Relaxed structures: amorphous SiO2/HfO2 with an oxide layer of 50% Li and 50% Mo

Each slab has the added oxide between SiO2 below and HfO2 above. Learned potentials melted, quenched and relaxed it. DFT then relaxed only its middle, for up to 12 steps.

A slab (Hf24Li4Mo4O110Si24), relaxed in r2SCAN:
166
Lattice="10.5 0 0 0 10.5 0 0 0 29" pbc="T T F"
O 6.88 1.986 5.237
O 9.453 3.037 5.227
O 0.9 5.006 5.331
O 8.8 5.603 5.452
O 7.811 8.13 5.472
O 8.746 0.333 5.61
O 3.539 5.602 5.628
O 6.226 5.941 5.731
Si 8.409 1.913 5.813
Si 9.922 4.499 5.847
O 1.839 7.519 5.841
O 4.389 0.881 5.89
O 4.967 3.49 5.936
Si 2.026 5.938 6.094
Si 7.684 6.596 6.074
O 2.057 10.131 6.142
Si 5.539 1.998 6.16
Si 4.941 5.082 6.247
O 10.185 8.838 6.16
Si 8.664 9.329 6.221
Si 1.22 8.806 6.584
Si 3.386 0.126 6.931
O 8.416 2.32 7.384
O 10.035 4.465 7.476
O 3.985 9.291 7.617
O 5.978 1.661 7.706
O 1.813 5.718 7.695
O 7.998 6.759 7.688
O 8.048 9.364 7.741
O 4.933 5.23 7.85
O 3.024 1.074 8.175
O 1.264 8.725 8.205
O 1.68 3.224 8.273
Si 0.859 4.606 8.39
O 5.887 7.891 8.399
Si 7.259 2.281 8.5
Si 7.469 8.053 8.54
Si 4.512 8.521 8.918
Si 2.773 2.364 9.075
O 6.73 3.693 9.119
Si 5.22 4.313 9.145
O 4.178 3.104 9.232
O 3.575 7.29 9.376
O 7.89 1.331 9.644
O 10.056 10.066 9.595
Si 0.745 8.958 9.678
O 0.408 4.944 9.914
O 7.781 8.175 10.128
O 0.31 7.503 10.237
O 4.759 9.428 10.257
Si 9.141 0.641 10.406
O 4.925 5.226 10.443
O 2.226 2.107 10.567
O 1.959 9.521 10.598
Si 3.83 6.389 10.704
O 10.122 1.795 10.963
Si 0.786 6.127 10.968
O 2.383 5.914 11.2
Si 7.829 8.823 11.629
O 8.493 10.294 11.61
Si 1.07 1.943 11.675
O 4.517 7.303 11.836
Si 4.812 8.886 11.797
Si 1.982 9.669 12.227
O 6.345 9.077 12.286
O 0.09 6.139 12.445
O 1.452 0.647 12.557
O 8.743 7.913 12.571
O 1.005 3.181 12.728
O 0.916 8.564 12.692
O 3.58 9.555 12.683
Si 10.214 7.566 13.2
O 7.303 1.89 13.546
Li 7.634 3.812 14.087
Mo 0.398 3.146 14.531
O 9.377 4.052 14.671
Mo 7.221 0.66 14.762
O 10.147 7.709 14.794
O 5.601 10.4 14.819
O 4.785 7.693 14.904
O 1.798 9.665 14.906
O 8.607 10.017 14.859
O 0.132 1.464 14.957
O 7.182 6.221 15.214
Hf 3.664 9.652 15.511
O 1.584 3.84 15.559
O 4.824 4.816 15.618
Hf 0.039 9.697 15.745
Mo 5.554 6.386 15.834
Li 9.023 6.561 15.972
O 7.334 1.548 16.273
Li 4.455 3.073 16.525
O 3.336 0.801 16.602
O 3.34 8.417 16.909
O 0.244 0.443 17.374
O 0.246 8.505 17.41
O 5.744 6.781 17.669
O 8.475 6.768 17.81
O 3.172 3.219 17.943
Hf 1.993 1.253 18.002
O 5.735 2.679 17.961
O 0.799 5.925 18.04
O 3.221 5.931 18.023
O 0.782 3.098 18.115
Hf 2.026 7.774 18.213
O 5.622 9.742 18.194
O 8.316 9.957 18.178
Hf 6.84 0.978 18.257
Hf 7.294 8.209 18.519
Mo 2.015 4.564 18.638
Li 7.232 3.929 18.826
O 2.167 9.822 18.795
O 8.243 2.047 19.076
Hf 10.217 9.702 19.177
Hf 9.698 6.389 19.419
O 8.813 4.613 19.517
Hf 4.706 6.289 19.544
O 3.297 1.269 19.64
Hf 4.578 2.857 19.576
Hf 9.871 2.901 19.61
Hf 4.159 9.879 19.634
O 3.487 7.921 19.723
O 0.421 1.041 19.941
O 0.724 7.945 19.932
O 8.749 8.162 19.882
O 5.791 1.064 20.045
O 3.258 4.561 20.027
O 5.833 4.572 19.972
O 0.788 4.574 20.075
O 6.04 7.81 20.055
O 4.732 2.791 21.678
O 9.982 2.786 21.67
O 4.732 6.291 21.677
O 9.98 6.289 21.67
O 4.734 9.793 21.678
O 9.983 9.791 21.674
O 2.013 2.792 21.865
O 7.261 2.793 21.871
O 2.012 6.29 21.87
O 7.262 6.294 21.877
O 2.013 9.79 21.869
O 7.263 9.795 21.872
Hf 0.898 1.04 22.151
Hf 6.147 1.044 22.161
Hf 0.899 4.539 22.152
Hf 6.15 4.543 22.162
Hf 0.9 8.04 22.153
Hf 6.15 8.045 22.16
Hf 3.483 2.79 23.261
Hf 8.737 2.79 23.259
Hf 3.486 6.29 23.262
Hf 8.739 6.291 23.261
Hf 3.485 9.79 23.261
Hf 8.737 9.793 23.261
O 4.783 1.041 23.637
O 10.035 1.041 23.63
O 4.784 4.542 23.636
O 10.035 4.539 23.627
O 4.784 8.04 23.633
O 10.036 8.036 23.629
O 2.34 1.043 23.677
O 7.592 1.044 23.686
O 2.34 4.54 23.682
O 7.594 4.542 23.688
O 2.341 8.041 23.683
O 7.593 8.047 23.687

A slab (Hf24Li4Mo4O110Si24), relaxed in r2SCAN:
166
Lattice="10.5 0 0 0 10.5 0 0 0 30" pbc="T T F"
O 8.882 0.385 5.396
O 0.942 1.291 5.49
O 3.593 0.827 5.623
O 0.524 9.231 5.619
O 6.196 0.616 5.709
O 0.556 6.672 5.851
Si 10.387 0.167 5.976
O 2.601 3.229 6.132
Si 7.65 1.052 6.242
Si 2.325 1.642 6.232
O 7.774 2.646 6.189
O 9.667 4.363 6.348
O 2.803 8.039 6.355
O 5.389 7.23 6.538
Si 1.197 8.036 6.472
Si 4.857 0.524 6.607
O 7.023 5.058 6.612
O 4.294 5.002 6.943
Si 0.125 5.529 6.917
Si 8.195 3.984 6.968
Si 5.708 5.776 7.2
Si 4.173 8.086 7.216
Si 2.924 4.26 7.347
O 4.696 9.592 7.308
O 10.269 0.291 7.587
O 1.544 5.079 7.577
O 7.701 0.554 7.794
O 2.305 1.253 7.836
O 4.858 1.587 7.865
O 9.619 6.216 8.011
O 0.794 8.129 8.069
O 8.791 8.791 8.491
Si 8.999 10.402 8.497
O 8.339 3.732 8.565
Si 3.509 1.893 8.742
O 3.883 7.493 8.71
Si 9.894 7.629 8.747
O 3.242 3.494 8.752
O 5.988 5.991 8.788
Li 0.56 1.535 9.088
Si 4.821 6.683 9.803
O 9.509 0.411 9.934
Si 9.005 3.797 10.03
O 10.4 2.993 10.139
O 3.56 1.202 10.214
O 10.017 7.694 10.335
O 3.78 5.526 10.38
O 9.271 5.296 10.575
O 7.902 3.052 10.969
O 2.051 3.587 11.018
O 5.41 7.511 10.964
O 5.548 10.321 11.343
Si 2.674 5.038 11.415
O 1.347 6.016 11.475
Si 9.507 0.432 11.596
Si 4.351 0.886 11.642
O 7.727 8.53 11.638
Si 9.307 8.148 11.717
Si 0.738 2.976 11.832
Si 10.302 5.62 11.825
O 7.944 0.602 11.98
O 0.051 1.508 12.083
O 5.106 2.289 12.069
Si 6.876 9.852 12.144
O 10.041 9.511 12.17
Mo 6.73 3.169 12.394
Li 6.117 6.744 12.371
O 6.41 4.834 12.496
O 10.351 4.174 12.555
O 9.591 6.851 12.651
O 3.399 0.424 12.862
O 3.292 4.838 12.933
O 1.815 2.704 13.169
O 6.636 9.7 13.7
O 7.403 2.736 13.87
O 5.322 6.751 14.057
Mo 2.784 3.67 14.338
Si 3.286 0.458 14.543
O 3.55 2.062 14.951
O 1.464 4.343 15.135
O 4.524 10.074 15.093
Si 6.158 10.048 15.227
O 1.918 10.466 15.216
O 4.078 4.738 15.591
O 9.523 5.968 15.581
Mo 5.203 6.25 15.678
O 6.687 0.786 16.049
O 9.365 9.91 15.998
O 9.709 3.08 16.09
Hf 8.925 7.969 16.14
O 6.819 8.825 16.102
O 6.943 6.277 16.215
Li 8.367 1.537 16.299
O 4.2 7.497 16.407
O 0.387 7.993 16.622
Mo 9.969 4.659 16.725
Hf 0.731 9.843 16.803
O 1.035 4.935 17.492
O 5.237 5.315 17.881
Hf 3.282 4.857 18.005
O 8.632 4.959 17.991
O 8.396 7.992 18.035
Hf 6.983 9.984 18.003
O 2.404 9.866 18.106
O 8.158 1.091 18.157
O 2.728 2.963 18.235
O 5.074 10.317 18.161
Li 3.857 1.293 18.33
Hf 4.01 8.543 18.27
Hf 6.892 6.316 18.401
O 2.656 6.751 18.451
O 5.919 7.99 18.671
O 10.396 9.993 18.839
O 10.332 2.993 19.12
O 10.231 6.541 19.539
Hf 9.215 1.377 19.801
Hf 9.472 8.386 19.872
Hf 9.427 4.654 19.993
O 3.314 4.768 20.014
O 3.283 1.206 20.143
Hf 1.837 2.894 20.074
O 7.876 9.862 20.079
Hf 1.877 10.109 20.127
O 7.686 6.186 20.202
Hf 1.708 6.534 20.241
O 3.448 8.457 20.154
O 8.042 3.02 20.347
O 0.737 1.206 20.583
O 0.878 4.675 20.687
O 0.871 8.402 20.675
O 5.317 2.998 21.399
O 5.287 6.494 21.437
O 5.339 10.006 21.447
O 8.778 8.178 21.826
O 8.749 1.11 21.866
O 8.789 4.806 21.924
Hf 4.338 1.243 21.956
O 2.834 3.011 21.972
Hf 4.347 4.728 21.951
O 2.828 6.523 21.98
Hf 4.386 8.267 22.012
O 2.842 10.002 22.023
Hf 7.258 2.986 22.256
Hf 7.257 6.49 22.256
Hf 7.257 9.988 22.259
O 6.367 1.237 22.881
O 0.343 2.978 22.913
O 6.369 4.738 22.874
O 0.342 6.483 22.915
O 6.367 8.237 22.883
O 0.341 9.981 22.924
Hf 9.779 1.235 23.629
Hf 9.781 4.736 23.616
Hf 9.779 8.236 23.624
O 3.42 1.234 23.802
Hf 2.093 2.983 23.849
O 3.422 4.737 23.801
O 3.424 8.236 23.812
Hf 2.094 6.484 23.851
Hf 2.094 9.981 23.854
O 8.565 2.985 23.975
O 8.563 6.48 23.971
O 8.563 9.982 23.982
O 1.054 1.236 24.698
O 1.054 4.731 24.689
O 1.053 8.23 24.696

A slab (Hf24Li4Mo4O110Si24), relaxed in r2SCAN:
166
Lattice="10.5 0 0 0 10.5 0 0 0 29" pbc="T T F"
O 8.595 2.858 5.199
O 0.786 3.398 5.375
O 10.207 0.818 5.463
O 5.875 2.416 5.52
O 2.65 5.409 5.537
O 3.262 2.797 5.674
O 3.583 8.041 5.747
O 1.741 9.798 5.739
Si 10.053 2.413 5.801
O 4.184 0.282 5.959
Si 7.246 3.088 6.1
Si 2.167 3.931 6.078
Si 4.482 1.883 6.204
O 9.866 8.601 6.157
O 5.073 6.066 6.311
O 7.477 7.368 6.349
Si 3.209 9.513 6.335
Si 0.245 10.005 6.273
O 7.181 4.684 6.383
Si 3.532 6.531 6.351
Si 6.567 6.095 6.886
Si 8.673 8.107 7.181
O 10.048 2.59 7.411
O 7.49 2.323 7.509
O 2.063 4.099 7.713
O 4.572 2.184 7.793
O 2.935 6.519 7.872
O 3.147 9.309 7.937
O 0.291 10.341 7.864
O 8.343 9.506 7.976
Si 8.811 2.454 8.431
O 6.499 6.269 8.507
O 8.938 7.068 8.45
Si 2.335 5.307 8.784
Si 9.527 10.202 8.873
O 8.886 1.125 9.316
Si 4.768 1.699 9.341
O 9.011 3.75 9.321
O 4.789 0.085 9.466
Si 7.696 6.665 9.515
Si 3.629 9.448 9.473
O 1.048 5.873 9.626
O 3.469 4.923 9.85
O 3.393 2.185 10.032
O 4.286 8.103 10.077
O 6.052 2.251 10.209
O 10.247 9.781 10.251
O 6.888 7.725 10.421
O 2.36 9.777 10.42
O 8.095 5.594 10.653
Si 8.912 4.214 10.845
Si 5.418 7.647 11.148
Si 1.026 10.331 11.147
Si 0.685 5.984 11.226
O 1.322 1.443 11.399
Si 3.484 5.22 11.432
Si 2.836 2.12 11.538
O 10.324 4.621 11.54
Si 6.765 2.162 11.699
O 8.168 3.049 11.677
O 4.802 6.17 11.695
O 10.331 7.247 11.745
O 2.141 6 11.978
O 3.095 3.717 12.086
O 6.967 0.611 12.154
O 5.687 8.757 12.288
O 0.616 9.624 12.549
O 3.681 1.231 12.555
O 8.447 8.97 12.567
O 5.963 2.968 12.843
Si 9.976 8.475 12.787
Si 6.968 9.616 12.872
Li 7.171 4.34 13.805
Li 2.276 4.256 13.862
O 6.619 6.487 13.91
Hf 4.663 1.999 14.133
O 10.127 8.011 14.346
O 6.673 9.668 14.441
O 0.749 3.586 14.687
O 3.592 3.377 14.869
O 9.061 5.3 14.908
O 4.076 5.814 15.184
O 3.868 0.582 15.421
O 6.216 1.567 15.37
Mo 5.826 6.156 15.398
O 2.236 7.619 15.366
Li 8.776 7.171 15.524
O 1.225 10.111 15.532
O 6.339 4.412 15.592
Mo 9.901 3.989 15.691
O 8.71 2.65 15.806
Mo 0.786 8.485 15.876
Hf 5.478 10.037 16.033
O 5.198 7.952 16.079
Hf 3.737 4.208 16.694
O 7.32 6.686 16.708
Hf 7.049 2.344 16.992
O 9.775 8.024 16.981
Hf 2.499 0.88 17.128
O 2.276 2.889 17.232
Hf 3.443 7.352 17.183
O 2.391 5.573 17.293
O 10.369 4.438 17.364
O 3.916 9.612 17.459
O 6.521 0.38 17.57
O 0.63 0.634 17.617
O 5.157 2.99 17.593
O 5.105 5.75 17.585
O 1.516 8.203 17.653
O 7.444 4.236 18.15
Mo 7.143 5.953 18.364
O 8.55 1.68 18.583
Hf 1.359 4.213 18.817
O 3.068 0.862 19.001
Hf 10.383 7.893 19.035
O 8.545 6.694 19.082
O 3.577 7.752 19.111
Hf 10.306 0.766 19.307
O 3.312 4.251 19.26
O 8.877 9.624 19.334
Hf 7.289 0.344 19.452
Hf 5.186 3.886 19.453
Hf 3.888 9.664 19.529
O 0.882 6.039 19.727
O 0.727 2.522 19.838
O 6.056 5.743 19.891
O 0.883 9.409 19.925
O 5.854 9.483 19.881
O 6.145 2.183 19.951
Li 2.968 6.553 20.228
O 4.68 0.572 21.577
O 9.93 0.578 21.571
O 4.676 4.076 21.574
O 9.925 4.078 21.572
O 4.679 7.576 21.577
O 9.928 7.569 21.574
O 1.956 0.571 21.773
O 7.208 0.572 21.763
O 1.954 4.072 21.777
O 7.204 4.072 21.765
O 1.956 7.566 21.775
O 7.205 7.573 21.765
Hf 0.841 2.321 22.058
Hf 6.09 2.321 22.055
Hf 0.839 5.819 22.064
Hf 6.089 5.822 22.054
Hf 0.843 9.319 22.058
Hf 6.089 9.323 22.058
Hf 3.427 0.57 23.162
Hf 8.677 0.572 23.154
Hf 3.428 4.07 23.163
Hf 8.674 4.071 23.155
Hf 3.427 7.568 23.164
Hf 8.674 7.571 23.156
O 4.72 2.321 23.528
O 9.968 2.324 23.527
O 4.723 5.822 23.531
O 9.969 5.821 23.536
O 4.721 9.324 23.534
O 9.969 9.325 23.524
O 2.279 2.32 23.589
O 7.527 2.322 23.581
O 2.28 5.819 23.595
O 7.527 5.822 23.58
O 2.278 9.318 23.587
O 7.528 9.322 23.582

A slab (Hf24Li4Mo4O110Si24), relaxed in r2SCAN:
166
Lattice="10.5 0 0 0 10.5 0 0 0 29" pbc="T T F"
O 2.804 2.815 5.33
O 8.186 3.61 5.311
O 4.209 0.537 5.541
O 5.684 2.677 5.478
O 9.304 6.249 5.568
O 7.726 0.898 5.695
O 0.268 4.088 5.651
O 0.856 7.983 5.753
Si 4.201 2.12 5.903
Si 7.235 2.443 5.986
Si 9.264 4.665 5.985
O 8.827 8.846 5.994
O 6.186 9.282 5.974
O 3.549 8.567 6.061
Si 1.425 3.113 6.222
Si 9.853 7.605 6.304
Si 4.667 9.713 6.362
Si 7.643 9.903 6.387
O 0.707 1.694 6.616
Si 2.077 8.446 6.736
O 1.689 9.894 7.341
O 4.124 2.274 7.509
O 8.797 4.752 7.539
O 7.365 2.613 7.608
O 1.978 3.761 7.607
Si 0.971 0.713 7.898
O 10.065 7.369 7.93
O 2.145 7.383 7.969
O 4.688 10.034 7.95
O 7.71 10.076 7.997
Si 2.926 2.761 8.476
Si 7.881 3.848 8.526
O 10.11 0.345 8.661
O 1.993 1.491 8.906
Si 0.854 7.152 8.934
O 6.758 4.743 9.275
Si 8.543 0.086 9.382
Si 5.388 10.349 9.433
O 8.839 3.312 9.647
O 0.817 5.574 9.59
O 3.613 3.518 9.693
O 6.861 0.482 9.929
O 8.763 9.18 10.111
O 5.135 8.92 10.151
O 4.352 0.806 10.268
O 8.165 6.765 10.337
O 0.815 7.998 10.307
Si 6.918 5.759 10.529
O 9.224 1.051 10.796
O 5.514 6.509 10.763
Li 1.199 1.479 11.117
Si 9.058 2.622 11.057
Si 0.861 4.851 11.064
Si 8.345 8.136 11.205
Si 3.583 3.593 11.302
O 0.042 3.394 11.381
Si 5.453 7.995 11.408
O 2.396 4.652 11.579
Si 3.996 0.863 11.859
O 2.993 2.178 11.882
O 5.088 3.769 11.863
Si 0.492 7.569 11.859
O 6.934 8.455 11.947
O 7.734 2.671 12.029
O 7.291 5.105 11.96
Li 7.159 0.397 12.1
O 0.278 5.95 12.106
O 9.554 8.153 12.283
O 2.987 10.2 12.357
Si 6.596 3.786 12.546
O 4.404 8.031 12.617
O 1.75 7.977 12.709
O 5.315 0.981 12.752
Si 3.064 8.785 13.185
O 6.502 3.646 14.125
O 7.393 10.483 14.108
Li 0.606 5.502 14.228
O 7.915 6.846 14.384
Hf 6.077 1.569 14.619
O 2.188 4.545 14.605
O 10.183 0.132 14.78
O 3.019 8.833 14.76
O 4.099 2.574 15.04
O 0.248 7.442 15.091
O 8.059 2.012 15.239
Li 6.061 6.654 15.306
O 9.64 5.062 15.38
Mo 8.659 0.071 15.5
Mo 9.086 6.966 15.637
Mo 3.194 3.884 15.853
Hf 8.107 3.861 16.032
O 8.594 8.738 16.007
O 4.275 5.244 16.241
O 5.825 0.77 16.275
O 5.653 8.3 16.255
O 6.928 5.411 16.429
Hf 1.92 8.236 16.367
O 1.863 3.678 17.169
O 8.783 0.496 17.268
O 1.544 9.754 17.375
O 9.175 6.507 17.509
O 1.346 6.617 17.509
O 3.54 7.661 17.486
O 6.81 3.102 17.566
O 9.373 3.547 17.566
O 4.307 3.097 17.728
Mo 5.259 8.577 17.91
O 4.16 10.218 17.925
Hf 5.623 4.83 17.983
Hf 0.314 4.993 17.988
Hf 5.508 1.353 18.171
O 6.28 7.065 18.494
O 6.572 9.766 18.485
O 1.738 1.539 19.183
Hf 2.831 3.143 19.234
Hf 8.233 3.137 19.25
Hf 2.513 10.205 19.184
Hf 8.403 10.421 19.226
Hf 8.135 6.66 19.284
Hf 2.684 6.865 19.288
O 7.046 4.844 19.418
O 7.023 1.502 19.489
O 1.659 4.903 19.454
O 4.239 5.129 19.5
O 8.997 8.501 19.603
O 9.509 1.542 19.739
O 9.54 5.082 19.666
O 4.276 8.347 19.706
O 1.638 8.456 19.695
O 4.244 1.582 19.757
O 3.074 6.759 21.349
O 3.068 3.253 21.35
O 8.319 3.261 21.353
O 8.322 6.757 21.355
O 3.072 10.264 21.354
O 8.323 10.257 21.354
O 0.347 3.258 21.549
O 5.597 3.256 21.547
O 0.349 6.756 21.543
O 5.601 10.258 21.544
O 5.599 6.759 21.551
O 0.349 10.257 21.551
Hf 4.482 1.506 21.837
Hf 9.735 1.507 21.837
Hf 4.486 5.007 21.833
Hf 9.733 5.007 21.838
Hf 4.487 8.509 21.835
Hf 9.735 8.506 21.838
Hf 1.82 3.256 22.937
Hf 7.068 3.256 22.937
Hf 1.821 6.756 22.933
Hf 7.072 6.757 22.941
Hf 1.821 10.257 22.939
Hf 7.07 10.257 22.937
O 3.114 1.509 23.313
O 8.362 1.51 23.308
O 3.115 5.006 23.303
O 8.364 5.009 23.313
O 3.115 8.509 23.305
O 8.365 8.507 23.311
O 0.672 1.508 23.365
O 5.921 1.506 23.364
O 0.674 5.01 23.363
O 5.923 5.007 23.362
O 0.674 8.504 23.364
O 5.924 8.511 23.365

A slab (Hf24Li4Mo4O110Si24), relaxed in r2SCAN:
166
Lattice="10.5 0 0 0 10.5 0 0 0 29" pbc="T T F"
O 7.322 1.73 5.176
O 6.641 9.567 5.255
O 9.236 10.458 5.284
O 7.495 7.1 5.441
O 0.609 8.67 5.4
O 7.77 4.581 5.493
O 1.306 0.767 5.644
Si 7.697 0.242 5.728
O 10.034 6.24 5.707
O 4.83 7.526 5.843
O 2.22 6.694 5.901
Si 0.179 10.134 5.939
Si 6.352 8.117 5.987
O 3.028 2.708 6.114
Si 7.357 3.101 6.082
Si 8.454 5.959 6.083
O 4.219 4.967 6.203
Si 0.727 7.261 6.201
Si 3.73 6.478 6.468
O 5.844 3.1 6.699
Si 1.938 1.7 6.816
Si 4.263 3.494 6.87
O 8.655 2.882 7.011
O 7.672 0.173 7.362
O 0.671 2.4 7.617
O 6.643 8.289 7.57
O 0.143 10.117 7.569
O 8.443 6.073 7.717
O 0.541 7.594 7.802
O 2.887 0.908 7.902
O 3.634 6.554 8.065
Si 9.725 2.888 8.198
Si 7.491 9.409 8.371
O 3.903 3.24 8.463
Si 0.024 8.908 8.65
O 10.012 4.357 8.833
O 8.922 8.782 8.848
O 4.923 0.571 9.039
Si 3.746 1.685 9.042
Si 9.217 5.748 9.122
O 8.957 1.996 9.362
Si 3.881 6.993 9.611
O 4.303 8.558 9.717
O 6.792 9.62 9.799
O 10.371 6.557 9.954
O 0.864 9.251 9.957
Si 5.219 9.853 10.04
O 8.051 5.811 10.245
O 2.468 6.641 10.32
O 4.974 6.111 10.416
O 3.35 2.008 10.547
O 6.328 2.049 10.577
Si 7.98 2.092 10.671
Li 2.679 3.751 10.949
Si 1.055 6.469 11.049
O 8.182 3.544 11.284
Si 1.097 9.27 11.571
O 5.079 10.336 11.601
O 1.109 4.957 11.749
Si 7.988 5.064 11.677
O 8.469 1.025 11.764
O 2.624 9.657 11.837
O 4.457 4.069 11.879
Mo 5.06 2.314 11.994
Si 5.043 5.688 12.018
O 0.818 7.725 12.064
O 0.195 10.395 12.231
O 10.479 2.615 12.405
O 6.627 5.471 12.396
Si 9.788 1.131 12.717
O 9.249 5.2 12.742
Si 3.831 10.263 12.695
Si 0.094 4.183 12.828
O 3.784 1.399 12.978
O 4.268 6.567 13.027
O 6.208 2.513 13.188
O 4.152 9.541 14.051
O 9.454 0.944 14.256
O 0.52 4.302 14.352
Li 4.322 7.662 14.559
Li 9.6 5.74 14.791
O 1.729 10.398 14.802
O 7.003 0.456 15.15
O 4.157 1.277 15.844
Mo 3.14 10.322 15.767
Mo 8.498 0.551 15.899
O 9.075 9.401 16.248
Hf 0.491 3.593 16.329
O 3.831 8.73 16.337
O 9.447 2.261 16.423
O 10.039 5.459 16.533
O 4.358 5.757 16.565
O 2.122 2.616 16.656
Li 1.134 6.606 16.994
O 2.512 0.06 17.592
O 7.795 0.702 17.712
Hf 3.685 2.058 17.823
O 2.246 4.835 17.868
O 7.993 7.304 18.126
O 4.941 0.37 18.233
O 4.765 3.766 18.191
O 7.87 3.893 18.184
Mo 3.905 5.686 18.186
O 2.68 7.28 18.196
O 0.027 7.478 18.214
O 10.274 0.372 18.3
O 10.457 3.73 18.327
O 5.137 7.393 18.289
Hf 9.078 5.599 18.433
Hf 9.194 9.034 18.401
Hf 3.889 9.037 18.465
Hf 9.07 2.173 18.59
O 2.358 2.156 19.404
Hf 6.364 3.842 19.643
Hf 1.185 0.418 19.687
Hf 6.336 0.454 19.692
Hf 6.575 7.378 19.672
O 7.611 9.269 19.653
Hf 1.391 4.021 19.767
Hf 1.323 7.383 19.779
O 2.38 9.216 19.846
O 7.594 2.074 19.941
O 5.056 5.572 19.919
O 7.572 5.608 19.959
O 10.363 5.626 20.079
O 5.105 2.131 20.168
O 10.382 2.086 20.217
O 2.436 5.663 20.184
O 5.121 9.14 20.16
O 10.343 9.112 20.163
O 0.974 0.378 21.813
O 6.223 0.379 21.802
O 0.973 3.877 21.809
O 6.221 3.881 21.802
O 0.974 7.382 21.808
O 6.222 7.378 21.8
O 3.695 0.382 21.995
O 8.948 0.379 22.002
O 3.692 3.879 21.994
O 8.947 3.881 22.002
O 3.696 7.38 22.002
O 8.945 7.383 21.997
Hf 4.812 2.131 22.282
Hf 10.063 2.13 22.294
Hf 4.809 5.629 22.284
Hf 10.059 5.633 22.288
Hf 4.812 9.131 22.282
Hf 10.064 9.13 22.293
Hf 2.23 0.379 23.393
Hf 7.475 0.378 23.388
Hf 2.225 3.878 23.392
Hf 7.473 3.879 23.389
Hf 2.225 7.379 23.393
Hf 7.473 7.379 23.387
O 0.931 2.131 23.77
O 3.375 2.13 23.811
O 6.179 2.132 23.755
O 8.62 2.129 23.815
O 0.928 5.634 23.76
O 3.37 5.626 23.812
O 6.175 5.63 23.759
O 8.618 5.632 23.811
O 0.933 9.129 23.768
O 3.376 9.133 23.811
O 6.18 9.131 23.756
O 8.622 9.127 23.815
